Relaxed structures from a DFT study of interstitial Au in SiO2 (P3221)

They can include metastable forms and reference structures, such as a clean host or a free molecule. Learned potentials proposed many of the starting structures, and made any amorphous part.

A periodic cell (AuO96Si48, net moment 1 μB), relaxed in HSE06:
145
Lattice="-12.2981 4.2602 0 -2.4596 -12.7805 0 7.3788 4.2602 10.8321" pbc="T T T"
Si -3.592 -6.268 0.011
Si -6.03 -1.972 0.035
Si -6.184 -10.608 0.104
O -7.111 2.738 0.53
O -11.942 -6.033 0.578
O -7.076 -5.991 0.634
O -9.512 -1.811 0.581
O -2.149 -6.033 0.679
O -4.566 -1.739 0.697
O -12.051 2.445 0.664
O -4.74 -10.394 0.775
O -2.144 -10.819 1.078
O -4.628 -6.767 1.145
O -2.163 -2.767 1.072
O -11.973 -2.51 1.137
O -9.559 1.863 1.105
O -9.514 -6.774 1.158
O -7.053 -2.455 1.182
O -4.802 1.697 1.211
Si -3.556 -10.711 1.811
Si -10.979 -6.524 1.777
Si -6.08 -6.507 1.793
Si -1.111 -6.517 1.813
Si -8.538 -2.262 1.787
Si -3.524 -2.321 1.787
Si -10.99 2.02 1.802
Si -6.276 2.101 1.754
O -7.167 0.852 2.243
O -11.524 -7.887 2.438
O -6.634 -7.876 2.431
O -9.032 -3.668 2.408
O -1.62 -7.886 2.484
O -11.427 0.625 2.477
O -1.325 0.636 2.501
O -4.172 -3.557 2.56
O -10.921 -5.396 2.929
O -3.134 -1.156 2.871
O 1.35 -1.105 2.948
O -3.543 -9.58 2.957
O -5.991 -5.393 2.956
O -1.005 -5.396 2.963
O -8.571 -1.161 2.952
O -6.079 3.154 2.954
Au -5.265 -0.356 3.353
Si -7.549 -8.53 3.587
Si -2.587 -8.474 3.63
Si -9.965 -4.273 3.575
Si -0.059 -4.277 3.625
Si -7.643 -0.016 3.634
Si -2.264 0.003 3.617
Si -10.002 4.282 3.601
Si -5.127 -4.24 3.666
O -10.884 -3.132 4.237
O -3.251 1.128 4.228
O 1.369 1.176 4.236
O -8.475 -7.423 4.291
O -3.515 -7.321 4.259
O -6.132 -3.172 4.331
O -1.009 -3.15 4.274
O -8.58 1.135 4.304
O -9.046 -4.91 4.737
O -4.107 3.575 4.673
O -1.689 -9.122 4.801
O 0.852 -4.908 4.795
O -4.167 -4.847 4.808
O -1.438 -0.63 4.821
O -9.102 3.654 4.781
O -7.144 -0.775 5.073
Si -8.545 -6.276 5.416
Si 1.328 -6.31 5.43
Si -3.609 -6.218 5.433
Si -3.547 2.245 5.373
Si -8.561 2.277 5.425
Si 1.297 2.269 5.419
Si -6.272 -2.067 5.511
Si -1.107 -2.07 5.461
O -7.077 -6.05 6.031
O -7.067 2.535 5.98
O -2.159 -5.973 6.08
O -4.788 -1.709 6.068
O 2.75 2.489 6.069
O -2.171 2.571 6.134
O -9.557 -1.863 6.161
O 0.29 -1.908 6.216
O -4.631 1.678 6.425
O 0.271 -6.817 6.536
O -2.284 -2.497 6.466
O -4.605 -6.729 6.59
O 0.288 1.761 6.571
O -7.087 6.05 6.596
O -7.114 -2.712 6.732
O 2.812 -2.433 6.67
Si -6.061 1.987 7.113
Si -6.076 -6.516 7.201
Si -1.151 -6.518 7.215
Si -3.712 -2.234 7.154
Si 3.746 1.986 7.233
Si -8.56 -2.332 7.334
Si 1.363 -2.3 7.344
Si -1.146 2.017 7.253
O -4.225 -3.622 7.782
O -6.636 0.636 7.763
O -4.073 4.856 7.826
O -1.687 -7.887 7.866
O -1.676 0.622 7.854
O 3.239 0.592 7.862
O 3.179 -7.927 8.026
O 0.941 -3.698 8.016
O -3.559 -1.14 8.328
O -5.922 3.082 8.288
O -6.082 -5.389 8.354
O -1.027 -5.399 8.366
O 3.863 -5.417 8.435
O -1.038 3.101 8.44
O 3.771 3.076 8.421
O 1.377 -1.146 8.472
Si -5.148 -4.225 8.955
Si -7.494 0.029 8.98
Si -2.619 -0.019 8.995
Si -5.019 4.224 8.964
Si 2.224 -8.587 9.129
Si -0.106 -4.298 9.087
Si 2.338 0 9.063
Si -0.118 4.27 9.056
O -6.048 -3.075 9.628
O -3.561 1.118 9.633
O -5.961 5.376 9.579
O -1.047 -3.129 9.664
O 3.875 -3.113 9.673
O 1.437 1.159 9.72
O -1.055 5.412 9.691
O 1.273 -7.47 9.785
O -4.194 -4.841 10.086
O -6.456 -0.525 10.085
O -1.698 -0.651 10.156
O 3.295 -0.612 10.209
O -4.12 3.615 10.155
O 0.85 3.665 10.199
O 0.733 -4.95 10.295
O 5.593 3.535 10.286
Si -1.147 -2.008 10.82
Si -6.022 -1.92 10.753
Si 6.21 2.145 10.807
Si -3.6 2.233 10.796
Si -1.181 6.602 10.772

A periodic cell (AuO96Si48, charge +1), relaxed in HSE06:
145
Lattice="-12.2981 4.2602 0 -2.4596 -12.7805 0 7.3788 4.2602 10.8321" pbc="T T T"
Si -8.549 2.274 0.024
Si -6.164 -10.593 0.105
Si -6.04 -1.948 0.08
O -9.549 -1.858 0.534
O -11.956 -6.023 0.59
O -7.103 -5.965 0.582
O -11.984 2.517 0.646
O -4.701 -10.351 0.724
O -2.194 -6.065 0.669
O -7.102 2.562 0.677
O -4.613 -1.69 0.785
O -4.674 -6.899 0.987
O -2.142 -10.881 1.089
O -12.009 -2.503 1.13
O -2.134 -2.535 1.138
O -9.527 -6.751 1.152
O -7.088 -2.43 1.215
O -9.533 1.76 1.193
O -4.702 1.666 1.271
Si -6.085 -6.564 1.682
Si -8.599 -2.306 1.749
Si -3.564 -10.72 1.795
Si -10.992 -6.527 1.78
Si -1.154 -6.531 1.803
Si -10.997 2.009 1.815
Si -3.536 -2.231 1.852
Si -6.168 1.993 1.852
O -6.703 -7.903 2.332
O -11.526 -7.905 2.424
O -9.064 -3.695 2.407
O -11.508 0.621 2.442
O -6.848 0.635 2.445
O -1.624 -7.909 2.484
O -4.075 -3.576 2.536
O -1.431 0.642 2.492
O -5.875 -5.483 2.855
O -1.089 -5.392 2.941
O -8.702 -1.169 2.909
O -3.536 -9.616 2.964
O -10.947 -5.422 2.954
O -3.303 -1.09 2.991
O 1.366 -1.137 2.98
O -6.014 3.069 3.046
Si -7.53 -8.508 3.57
Si -2.575 -8.51 3.635
Si -9.997 -4.29 3.587
Si -5.041 -4.327 3.576
Si -0.147 -4.267 3.592
Si -7.789 -0.05 3.569
Si -2.322 0.009 3.641
Si -9.978 4.26 3.605
O -6.114 -3.279 4.183
O -10.908 -3.13 4.227
O -1.063 -3.111 4.239
O -8.455 -7.411 4.284
O -3.514 -7.37 4.268
O 1.403 1.135 4.281
O -3.252 1.221 4.338
O -8.597 1.058 4.377
Au -5.092 0.302 4.514
O -9.062 -4.907 4.747
O -6.808 -0.832 4.69
O -9.03 3.618 4.744
O -3.994 3.715 4.651
O -1.672 -9.158 4.801
O -4.151 -4.894 4.789
O 0.763 -4.901 4.761
O -1.481 -0.604 4.846
Si -8.537 -6.269 5.423
Si -3.608 -6.266 5.436
Si 1.281 -6.284 5.393
Si -6.224 -2.243 5.387
Si 1.337 2.253 5.441
Si -1.109 -2.057 5.452
Si -8.542 2.268 5.458
Si -3.439 2.462 5.459
O -7.075 -6.011 6.048
O -4.781 -1.944 6.037
O -7.028 2.483 5.982
O -2.163 -6.012 6.087
O -9.579 -1.745 6.064
O 2.792 2.51 6.074
O -2.013 2.693 6.118
O 0.309 -1.912 6.173
O 0.284 -6.807 6.544
O -7.217 -2.698 6.536
O -2.242 -2.518 6.492
O -4.62 -6.763 6.586
O 0.355 1.743 6.621
O -4.503 1.989 6.583
O -7.066 6.031 6.604
O 2.819 -2.406 6.696
Si -6.078 -6.511 7.213
Si -1.144 -6.525 7.225
Si -8.609 -2.272 7.233
Si -3.676 -2.312 7.176
Si 3.772 1.997 7.248
Si -6.018 2.079 7.176
Si 1.35 -2.271 7.346
Si -1.08 2.035 7.279
O -6.468 0.646 7.757
O -1.728 0.664 7.813
O -4.134 4.877 7.835
O -1.664 -7.891 7.899
O 3.118 -7.844 7.939
O -4.114 -3.678 7.89
O 3.233 0.617 7.876
O 0.934 -3.661 8.041
O -3.607 -1.109 8.243
O 3.938 -5.363 8.304
O -6.024 -5.402 8.382
O -1.028 -5.391 8.36
O 1.341 -1.091 8.446
O 3.818 3.084 8.438
O -6.045 3.173 8.351
O -0.994 3.082 8.494
Si -7.419 0.043 8.923
Si -2.67 -0.002 8.948
Si -5.086 -4.27 9.034
Si -5.071 4.282 9.004
Si 2.243 -8.531 9.097
Si -0.122 -4.286 9.09
Si 2.319 0.03 9.07
Si -0.097 4.278 9.091
O 3.942 -3.07 9.544
O -6.009 -3.097 9.633
O -3.63 1.114 9.6
O -5.977 5.441 9.646
O -1.092 -3.135 9.657
O -1.06 5.409 9.71
O 1.272 -7.442 9.772
O 1.442 1.192 9.758
O -1.751 -0.651 10.102
O -6.487 -0.561 10.088
O -4.181 -4.883 10.214
O 3.263 -0.62 10.204
O -4.152 3.623 10.15
O 5.689 3.657 10.227
O 0.69 -4.948 10.316
O 0.852 3.702 10.261
Si -1.183 -1.992 10.79
Si 3.775 -2.036 10.77
Si -6.03 -1.946 10.763
Si -3.654 2.224 10.769
Si 6.243 2.271 10.826

A periodic cell (AuO96Si48, charge -1), relaxed in HSE06:
145
Lattice="-12.2981 4.2602 0 -2.4596 -12.7805 0 7.3788 4.2602 10.8321" pbc="T T T"
Si -6.03 -10.522 0.024
Si -8.502 -6.25 0.021
Si -1.219 -2.084 0.018
Si -13.571 -6.236 0.052
Si -6.068 -2.066 0.059
O -12.026 -6.014 0.544
O -4.573 -10.253 0.643
O -2.171 -6.023 0.627
O -12.047 2.407 0.627
O -9.58 -1.694 0.676
O -7.004 2.423 0.664
O -7.105 -5.971 0.773
O -4.633 -1.917 0.758
O -9.57 -6.776 1.106
O -4.642 -6.736 1.141
O -12.021 -2.544 1.113
O -9.534 1.915 1.121
O -2.164 -2.575 1.217
O -7.138 -2.501 1.178
O -4.543 1.741 1.207
O -2.11 -10.694 1.443
Si -11.04 -6.506 1.71
Si -1.163 -6.522 1.787
Si -8.583 -2.23 1.821
Si -10.992 2.029 1.788
Si -6.008 1.955 1.834
Si -3.638 -10.619 1.912
Si -6.05 -6.498 1.882
Si -3.591 -2.326 1.915
O -11.535 -7.892 2.368
O -6.577 -7.893 2.495
O -1.702 -7.874 2.453
O -9.124 -3.599 2.459
O -11.404 0.643 2.495
O -6.532 0.577 2.481
O -1.667 0.743 2.509
O -4.022 -3.674 2.666
O -10.974 -5.392 2.883
O -1.013 -5.353 2.882
O 1.33 -1.087 2.924
O -3.738 -9.476 3.038
O -8.486 -1.106 2.968
O -3.489 -1.109 2.965
O -5.971 3.09 2.972
O -5.909 -5.421 3.07
Si -9.995 4.295 3.547
Si -7.518 -8.54 3.631
Si -2.693 -8.38 3.636
Si -10.066 -4.269 3.584
Si -0.086 -4.269 3.61
Si -7.523 0.001 3.618
Si -2.575 0.034 3.631
Si -4.987 -4.314 3.801
O -8.501 -7.426 4.248
O -3.527 -7.169 4.217
O -8.435 1.18 4.22
O 1.397 1.181 4.201
O -10.995 -3.159 4.281
O -5.978 -3.144 4.328
O -1.027 -3.126 4.254
O -3.549 1.109 4.326
O -1.775 -9.129 4.745
O -9.129 -4.926 4.718
O -1.603 -0.611 4.744
O -9.048 3.666 4.698
O 0.812 -4.916 4.782
O -6.643 -0.639 4.796
O -4.167 3.605 4.809
O -4.135 -4.859 5.045
Si 1.271 2.299 5.35
Si -8.622 -6.293 5.386
Si -6.073 -1.993 5.45
Si -1.119 -1.997 5.4
Si -8.514 2.307 5.37
Si 1.313 -6.299 5.45
Si -3.629 2.243 5.469
Si -3.534 -6.283 5.663
O -1.845 -6.346 5.737
O -9.478 -1.828 6
O -4.613 -1.644 6.029
O -7.064 2.538 6.031
O 2.711 2.566 6.023
O -7.208 -6.022 6.082
O 0.323 -1.778 6.072
O -2.184 2.471 6.128
O -4.857 -7.179 6.217
O -2.161 -2.446 6.543
O 2.795 -2.44 6.544
O 0.306 1.722 6.502
O -7.179 5.992 6.533
O -7.051 -2.485 6.635
O -4.646 1.751 6.622
O 0.432 -6.747 6.712
Si -6.122 -6.714 7.052
Si -1.126 -6.505 7.18
Si -8.533 -2.27 7.23
Si 1.349 -2.253 7.217
Si -3.605 -2.132 7.186
Si -6.121 1.975 7.219
Si -1.103 1.988 7.217
Si 3.686 2.034 7.187
O -3.315 -5.772 7.359
O -6.683 0.59 7.807
O 3.158 0.667 7.848
O -4.296 4.806 7.824
O 3.245 -7.921 7.879
O 0.913 -3.643 7.883
O -4.209 -3.412 7.899
O -1.556 0.61 7.901
O -1.566 -7.865 7.953
O -5.754 -5.557 8.168
O -0.994 -5.33 8.304
Si -4.231 -4.941 8.344
O -3.507 -1.015 8.33
O 3.785 3.145 8.349
O 3.765 -5.395 8.377
O 1.382 -1.149 8.388
O -6.092 3.036 8.434
O -0.951 3.094 8.37
Si 2.281 -8.536 9.025
Si -0.064 -4.248 9.015
Si -7.578 -0.003 9.019
Si -2.541 0.041 9.037
Si 2.298 -0.001 9.033
Si -5.162 4.204 9.031
Si -0.028 4.214 9.056
Au -6.543 -3.732 9.554
O 3.788 -3.105 9.646
O -3.463 1.205 9.646
O 1.399 -7.388 9.707
O -0.957 -3.074 9.67
O 1.34 1.08 9.73
O -6.102 5.336 9.677
O -1.046 5.201 9.81
O -3.824 -5.032 9.907
O 0.802 -4.897 10.212
O -6.628 -0.555 10.191
O -1.653 -0.611 10.211
O 3.271 -0.607 10.164
O 5.62 3.541 10.188
O -4.188 3.647 10.188
O 0.923 3.589 10.203
Si 3.753 -1.999 10.818
Si -3.63 2.279 10.829
Si -1.058 6.454 10.813

A periodic cell (AuO96Si48, charge +2, net moment 1 μB), relaxed in HSE06:
145
Lattice="-12.2981 4.2602 0 -2.4596 -12.7805 0 7.3788 4.2602 10.8321" pbc="T T T"
Si -6.04 -1.966 0.048
Si -8.535 2.259 0.017
Si -6.128 -10.573 0.088
O -9.539 -1.866 0.536
O -11.923 -5.987 0.591
O -7.086 -5.98 0.58
O -11.984 2.485 0.605
O -4.653 -10.314 0.675
O -2.17 -6.044 0.651
O -7.093 2.466 0.724
O -4.612 -1.7 0.754
O -4.645 -6.868 1.018
O -2.104 -10.856 1.108
O -12.001 -2.516 1.135
O -9.508 -6.764 1.175
O -7.068 -2.467 1.193
O -2.128 -2.483 1.187
O -9.532 1.768 1.182
O -4.631 1.706 1.302
Si -6.067 -6.543 1.693
Si -8.575 -2.32 1.731
Si -3.543 -10.696 1.769
Si -10.976 -6.514 1.788
Si -1.149 -6.53 1.798
Si -3.559 -2.217 1.846
Si -11.004 2.007 1.793
Si -6.094 2.018 1.881
O -11.537 -7.892 2.411
O -6.662 -7.885 2.362
O -9.046 -3.677 2.438
O -11.5 0.621 2.436
O -1.447 0.644 2.423
O -1.652 -7.904 2.465
O -4.086 -3.54 2.569
O -6.615 0.63 2.634
O -5.892 -5.445 2.859
O -1.079 -5.397 2.943
O -8.624 -1.139 2.862
O 1.34 -1.121 2.942
O -3.548 -9.63 2.975
O -10.925 -5.418 2.969
O -3.402 -1.028 2.99
O -5.984 3.103 3.066
Si -7.516 -8.459 3.59
Si -2.589 -8.503 3.628
Si -9.994 -4.274 3.606
Si -5.045 -4.315 3.598
Si -0.14 -4.266 3.586
Si -7.771 -0.037 3.589
Si -2.308 0.014 3.579
Si -10.009 4.276 3.575
O -6.11 -3.26 4.229
O -10.915 -3.113 4.228
O -1.065 -3.106 4.222
O 1.37 1.151 4.247
O -8.441 -7.368 4.299
O -3.535 -7.369 4.263
O -8.609 1.079 4.33
O -3.29 1.22 4.274
Au -5.062 0.249 4.513
O -9.074 3.627 4.726
O -4.008 3.736 4.695
O -1.683 -9.143 4.797
O -9.059 -4.87 4.779
O -4.155 -4.89 4.803
O 0.772 -4.882 4.763
O -6.788 -0.8 4.751
O -1.5 -0.598 4.797
Si -3.612 -6.27 5.439
Si 1.281 -6.269 5.397
Si -6.235 -2.253 5.446
Si -1.117 -2.048 5.427
Si -8.592 2.28 5.435
Si 1.322 2.259 5.419
Si -3.459 2.452 5.436
Si -8.536 -6.234 5.45
O -4.785 -1.827 6.035
O -7.073 2.474 5.959
O -7.077 -5.98 6.083
O -2.163 -6.023 6.082
O -9.561 -1.742 6.05
O 2.777 2.494 6.056
O 0.285 -1.88 6.167
O -2.078 2.64 6.164
O -4.615 1.784 6.391
O -2.269 -2.491 6.456
O -4.624 -6.769 6.589
O 0.294 -6.781 6.56
O -7.211 -2.684 6.603
O 0.33 1.737 6.588
O -7.072 6.046 6.615
O 2.783 -2.432 6.663
Si -6.078 2.028 7.144
Si -6.073 -6.506 7.233
Si -1.148 -6.529 7.227
Si -3.677 -2.285 7.179
Si 3.753 1.99 7.237
Si -8.64 -2.278 7.256
Si 1.322 -2.277 7.333
Si -1.08 2.006 7.294
O -6.539 0.605 7.723
O -4.163 -3.658 7.838
O -1.706 0.629 7.832
O 3.234 0.593 7.85
O -4.142 4.88 7.843
O -1.657 -7.905 7.891
O 3.077 -7.865 7.917
O 0.893 -3.671 8.008
O 3.881 -5.386 8.35
O -3.599 -1.115 8.271
O -5.966 3.116 8.301
O -5.998 -5.419 8.42
O -1.058 -5.402 8.374
O 1.344 -1.112 8.445
O 3.77 3.073 8.434
O -0.992 3.069 8.489
Si -7.455 0.021 8.937
Si -5.058 -4.273 9.041
Si -2.655 -0.011 8.977
Si -5.066 4.262 9.008
Si 2.215 -8.554 9.087
Si -0.142 -4.29 9.082
Si 2.323 0.016 9.051
Si -0.094 4.269 9.081
O 3.939 -3.069 9.557
O -3.619 1.12 9.592
O -5.972 -3.111 9.668
O -1.102 -3.136 9.661
O 1.44 1.189 9.717
O -6.024 5.37 9.669
O -1.057 5.399 9.701
O 1.274 -7.455 9.789
O -1.748 -0.652 10.14
O -6.477 -0.569 10.068
O -4.096 -4.877 10.188
O 3.268 -0.613 10.196
O -4.145 3.616 10.157
O 5.682 3.617 10.189
O 0.691 -4.944 10.3
O 0.842 3.695 10.265
Si -1.173 -2.002 10.806
Si 3.788 -2.021 10.776
Si -5.996 -1.934 10.77
Si -3.648 2.217 10.776
Si 6.231 2.244 10.816

A periodic cell (AuO96Si48, charge +1), relaxed in HSE06:
145
Lattice="-12.2981 4.2602 0 -2.4596 -12.7805 0 7.3788 4.2602 10.8321" pbc="T T T"
Si -3.609 -6.273 0
Si -6.026 -2.012 0.025
Si -6.139 -10.545 0.075
O -11.959 -6.021 0.605
O -7.088 -5.998 0.638
O -4.517 -1.882 0.637
O -9.526 -1.833 0.566
O -11.983 2.49 0.61
O -4.699 -10.316 0.742
O -2.16 -6.037 0.654
O -7.152 2.6 0.653
O -2.146 -10.889 1.105
O -4.633 -6.762 1.148
O -2.057 -2.696 1.107
O -11.989 -2.519 1.137
O -9.524 -6.789 1.159
O -7.044 -2.408 1.219
O -9.548 1.779 1.155
O -4.749 1.801 1.224
Si -3.57 -10.731 1.808
Si -10.981 -6.519 1.788
Si -6.084 -6.502 1.794
Si -1.139 -6.538 1.796
Si -3.477 -2.417 1.759
Si -8.556 -2.259 1.773
Si -11.002 2.017 1.801
Si -6.198 2.148 1.836
O -11.523 -7.885 2.448
O -1.472 0.602 2.432
O -6.621 -7.87 2.452
O -1.66 -7.91 2.456
O -4.081 -3.672 2.523
O -9.016 -3.634 2.46
O -11.504 0.636 2.452
O -6.817 0.771 2.568
Au -5.102 -0.353 2.842
O -10.9 -5.393 2.939
O -3.24 -1.229 2.927
O -8.622 -1.09 2.897
O 1.354 -1.109 2.946
O -3.536 -9.645 2.995
O -6.004 -5.381 2.955
O -1.048 -5.421 2.954
O -6.082 3.212 3.011
Si -7.519 -8.486 3.636
Si -2.599 -8.495 3.629
Si -9.972 -4.263 3.604
Si -5.086 -4.264 3.647
Si -0.118 -4.286 3.604
Si -2.322 -0.009 3.628
Si -10.019 4.296 3.6
Si -7.806 0.016 3.697
O -3.533 -7.34 4.249
O -10.912 -3.128 4.246
O -6.029 -3.092 4.24
O 1.345 1.188 4.223
O -8.439 -7.38 4.333
O -1.074 -3.172 4.266
O -3.292 1.1 4.276
O -8.71 1.162 4.321
O -4.086 3.579 4.7
O -1.686 -9.109 4.807
O -9.053 -4.878 4.777
O -4.18 -4.867 4.828
O 0.818 -4.897 4.764
O -6.882 -0.667 4.842
O -1.451 -0.653 4.784
O -9.119 3.683 4.796
Si 1.304 -6.284 5.418
Si -3.615 -6.249 5.435
Si -1.114 -2.083 5.448
Si -6.192 -2.023 5.442
Si -3.548 2.243 5.41
Si 1.292 2.275 5.416
Si -8.541 -6.238 5.462
Si -8.6 2.317 5.459
O -4.731 -1.697 6.044
O -7.08 2.489 5.956
O -7.079 -5.996 6.082
O -2.162 -6.008 6.079
O 0.309 -1.902 6.15
O -9.55 -1.788 6.089
O 2.751 2.49 6.058
O -2.167 2.557 6.161
O -2.254 -2.495 6.5
O -4.644 1.689 6.451
O -4.61 -6.758 6.593
O 0.29 -6.775 6.568
O -7.132 -2.596 6.611
O 0.294 1.749 6.568
O -7.092 6.058 6.621
O 2.806 -2.417 6.707
Si -6.08 1.982 7.124
Si -6.07 -6.525 7.221
Si -1.154 -6.523 7.227
Si -3.693 -2.242 7.17
Si 3.733 2.002 7.24
Si -8.575 -2.29 7.271
Si 1.329 -2.294 7.326
Si -1.132 1.995 7.268
O -4.218 -3.627 7.797
O -6.643 0.624 7.772
O -4.093 4.842 7.816
O -1.662 -7.902 7.883
O 3.169 -7.896 7.949
O -1.671 0.6 7.863
O 3.208 0.616 7.875
O 0.881 -3.697 7.963
O -3.566 -1.15 8.344
O -5.972 3.096 8.284
O -6.039 -5.421 8.396
O -1.067 -5.406 8.388
O 3.844 -5.412 8.405
O 3.764 3.111 8.414
O 1.333 -1.147 8.456
O -1 3.067 8.465
Si -5.111 -4.25 8.989
Si -7.512 0.017 8.987
Si -2.626 -0.024 9.004
Si -5.041 4.221 8.958
Si 2.243 -8.553 9.09
Si -0.138 -4.284 9.064
Si 2.302 -0.01 9.054
Si -0.086 4.244 9.069
O -3.58 1.114 9.62
O -5.962 5.387 9.578
O -6.02 -3.104 9.654
O -1.072 -3.119 9.659
O 3.852 -3.122 9.666
O 1.363 1.121 9.716
O -1.041 5.369 9.713
O 1.309 -7.441 9.791
O -4.156 -4.88 10.125
O -6.506 -0.566 10.104
O -4.143 3.605 10.146
O -1.715 -0.64 10.182
O 3.263 -0.62 10.197
O 5.636 3.568 10.231
O 0.893 3.657 10.224
O 0.739 -4.91 10.261
Si -1.16 -2.006 10.825
Si -6.034 -1.947 10.778
Si -3.626 2.221 10.787
Si 6.265 2.193 10.775
Si -1.2 6.538 10.804

A periodic cell (AuO96Si48, net moment 1 μB), relaxed in HSE06:
145
Lattice="-12.2981 4.2602 0 -2.4596 -12.7805 0 7.3788 4.2602 10.8321" pbc="T T T"
Si -6.17 -10.59 0.102
Si -1.164 -1.985 0.051
Si -6.041 -1.935 0.116
O -9.549 -1.91 0.5
O -11.973 -6.017 0.603
O -7.106 -5.965 0.573
O -7.085 2.576 0.606
O -4.703 -10.341 0.71
O -2.203 -6.054 0.692
O -11.999 2.529 0.666
O -4.61 -1.68 0.81
O -4.682 -6.923 0.972
O -2.157 -10.928 1.052
O -9.534 -6.738 1.118
O -12.017 -2.553 1.106
O -9.538 1.804 1.133
O -2.145 -2.486 1.227
O -7.093 -2.396 1.251
O -4.709 1.677 1.264
Si -6.09 -6.579 1.672
Si -3.578 -10.779 1.772
Si -1.148 -6.558 1.798
Si -10.986 -6.521 1.773
Si -8.616 -2.249 1.763
Si -10.983 2.013 1.805
Si -6.192 1.993 1.82
Si -3.564 -2.19 1.924
O -6.711 -7.911 2.323
O -6.929 0.637 2.328
O -11.511 -7.898 2.426
O -9.045 -3.643 2.449
O -11.485 0.62 2.432
O -1.479 0.565 2.401
O -1.652 -7.931 2.462
O -4.101 -3.555 2.57
O -5.852 -5.507 2.842
O -8.786 -1.048 2.828
O -10.917 -5.413 2.94
O -1.023 -5.44 2.947
O -3.506 -9.691 2.955
O 1.399 -1.149 2.98
O -6.096 3.137 2.961
O -3.385 -1.059 3.074
Si -2.582 -8.557 3.618
Si -7.556 -8.522 3.552
Si -5.027 -4.367 3.6
Si -9.98 -4.283 3.596
Si -0.091 -4.302 3.591
Si -7.756 -0.045 3.566
Si -9.96 4.257 3.606
Si -2.319 0.014 3.651
O -10.921 -3.156 4.248
O -8.471 -7.406 4.263
O -3.539 -7.445 4.272
O -6.113 -3.412 4.288
O -1.039 -3.196 4.264
O 1.407 1.129 4.266
O -8.554 1.083 4.39
O -2.981 1.27 4.416
Au -5.338 0.726 4.515
O -6.984 -1.046 4.604
O -4.039 3.693 4.636
O -1.372 -0.669 4.741
O -1.642 -9.161 4.777
O -4.086 -4.959 4.759
O -9.061 -4.912 4.761
O 0.838 -4.915 4.755
O -9.025 3.633 4.76
Si -8.544 -6.286 5.419
Si -3.605 -6.332 5.434
Si 1.324 -6.301 5.407
Si -6.229 -2.247 5.373
Si -1.083 -2.088 5.425
Si 1.323 2.241 5.43
Si -8.517 2.283 5.473
Si -3.46 2.437 5.459
O -4.765 -1.86 5.949
O -7.083 -6.045 6.045
O -2.153 -6.095 6.078
O -9.529 -1.807 6.07
O 2.77 2.488 6.085
O -7.046 2.589 6.066
O 0.318 -1.942 6.182
O -2.075 2.825 6.195
O -2.246 -2.488 6.456
O -4.631 -6.782 6.593
O 0.318 -6.794 6.565
O -7.126 -2.693 6.625
O 0.301 1.753 6.578
O -7.079 6.019 6.6
O 2.829 -2.403 6.702
O -4.463 2.061 6.697
Si -3.698 -2.27 7.101
Si -6.089 -6.521 7.221
Si -1.123 -6.545 7.228
Si -6.006 2.1 7.205
Si -8.551 -2.289 7.254
Si 3.764 1.994 7.252
Si -1.121 2.078 7.262
Si 1.365 -2.273 7.352
O -4.151 -3.645 7.799
O -6.473 0.657 7.761
O -1.756 0.687 7.775
O -1.616 -7.91 7.92
O 3.225 0.629 7.908
O -4.17 4.903 7.892
O 3.165 -7.854 7.973
O 0.957 -3.666 8.051
O -3.617 -1.107 8.213
O -1.032 -5.38 8.334
O 3.929 -5.355 8.315
O -6.028 -5.383 8.36
O 3.822 3.101 8.422
O -6.065 3.164 8.419
O 1.342 -1.088 8.452
O -0.95 3.057 8.524
Si -7.418 0.05 8.923
Si -2.681 0.004 8.909
Si -5.077 -4.244 8.974
Si 2.249 -8.528 9.104
Si -0.121 -4.287 9.079
Si 2.308 0.034 9.096
Si -5.095 4.28 9.054
Si -0.073 4.269 9.101
O 3.949 -3.06 9.548
O -5.986 -3.08 9.607
O -1.088 -3.129 9.634
O -3.651 1.103 9.575
O -6.013 5.416 9.727
O -1.055 5.407 9.675
O 1.272 -7.435 9.762
O 1.436 1.192 9.798
O -4.143 -4.863 10.131
O -6.494 -0.557 10.095
O -1.749 -0.647 10.059
O 3.254 -0.621 10.224
O -4.152 3.618 10.181
O 5.663 3.645 10.249
O 0.68 -4.949 10.308
O 0.87 3.714 10.282
Si -1.182 -1.981 10.762
Si 3.775 -2.038 10.778
Si -6.035 -1.95 10.753
Si -3.659 2.198 10.756
Si -1.157 6.555 10.803
